Relaxed surfaces of La2O2CN2 (P-3m1)

Miller indices refer to the conventional cell with roughly a = 4.0 Å, c = 8.4 Å. A slab's termination, or an adsorbate's site, needn't be the most stable one. Unless it was free, the lattice is the bulk crystal's, which may come from another functional.

A (10-11) slab (4 C, 8 La, 8 N and 8 O atoms), relaxed in r2SCAN+rVV10:
28
Lattice="3.9834 0 0 1.9917 9.0632 0 0 0 26.9338" pbc="T T F"
O 1.992 6.94 7.988
N 1.992 1.597 8.547
La 3.983 5.845 8.637
C 1.992 2.807 8.751
N 1.992 4.02 8.981
La 1.992 8.987 8.985
O 3.983 7.93 9.752
O 3.983 5.378 10.971
N 3.983 0.151 11.634
La 1.992 4.278 11.719
C 3.983 1.354 11.883
N 3.983 2.552 12.136
La 3.983 7.485 12.081
O 1.992 6.391 12.823
O 1.992 3.857 14.111
N 3.983 7.696 14.798
La 3.983 2.763 14.852
C 3.983 8.894 15.051
La 1.992 5.97 15.214
N 1.992 1.034 15.3
O 3.983 4.87 15.962
O 3.983 2.318 17.182
La 1.992 1.26 17.949
N 1.992 6.227 17.953
C 1.992 7.441 18.183
La 3.983 4.403 18.297
N 1.992 8.65 18.387
O 1.992 3.308 18.946

A (0001) slab (2 C, 4 La, 4 N and 4 O atoms), relaxed in r2SCAN+rVV10:
14
Lattice="3.9834 0 0 -1.9917 3.4497 0 0 0 30.6674" pbc="T T F"
O 1.992 1.15 7.849
La 0 2.3 8.456
N 0 0 9.913
C 0 0 11.143
N 0 0 12.372
La 1.992 1.15 13.8
O 0 2.3 14.467
O 1.992 1.15 16.201
La 0 2.3 16.867
N 0 0 18.295
C 0 0 19.524
N 0 0 20.754
La 1.992 1.15 22.211
O 0 2.3 22.818

A (10-11) slab (6 C, 12 La, 12 N and 12 O atoms), relaxed in r2SCAN+rVV10 with the first 14 atoms held:
42
Lattice="3.9834 0 0 1.9917 9.0632 0 0 0 33.3139" pbc="T T F"
O 1.992 3.884 14.2
N 3.983 7.863 14.594
La 3.983 2.831 15.01
La 1.992 6.104 15.114
C 3.983 8.999 15.062
N 1.992 1.072 15.53
O 3.983 5.05 15.924
O 3.983 2.571 17.39
N 1.992 6.55 17.784
La 1.992 1.518 18.2
La 3.983 4.791 18.304
C 1.992 7.686 18.252
N 1.992 8.822 18.72
O 1.992 3.737 19.114
O 1.992 6.692 7.943
N 1.992 1.413 8.405
La 3.983 5.621 8.63
C 1.992 2.597 8.724
La 1.992 8.8 8.844
N 1.992 3.788 9.058
O 3.983 7.761 9.641
O 3.983 5.239 10.977
N 3.983 0.118 11.45
La 1.992 4.167 11.776
C 3.983 1.271 11.878
La 3.983 7.434 11.968
N 3.983 2.419 12.311
O 1.992 6.356 12.742
O 1.992 1.265 20.572
N 3.983 5.203 21.003
La 3.983 0.188 21.346
C 3.983 6.351 21.436
La 1.992 3.454 21.538
N 3.983 7.503 21.864
O 3.983 2.383 22.337
O 1.992 8.923 23.673
N 1.992 3.834 24.256
La 3.983 7.885 24.47
C 1.992 5.024 24.59
La 3.983 2 24.684
N 1.992 6.209 24.909
O 1.992 0.93 25.371
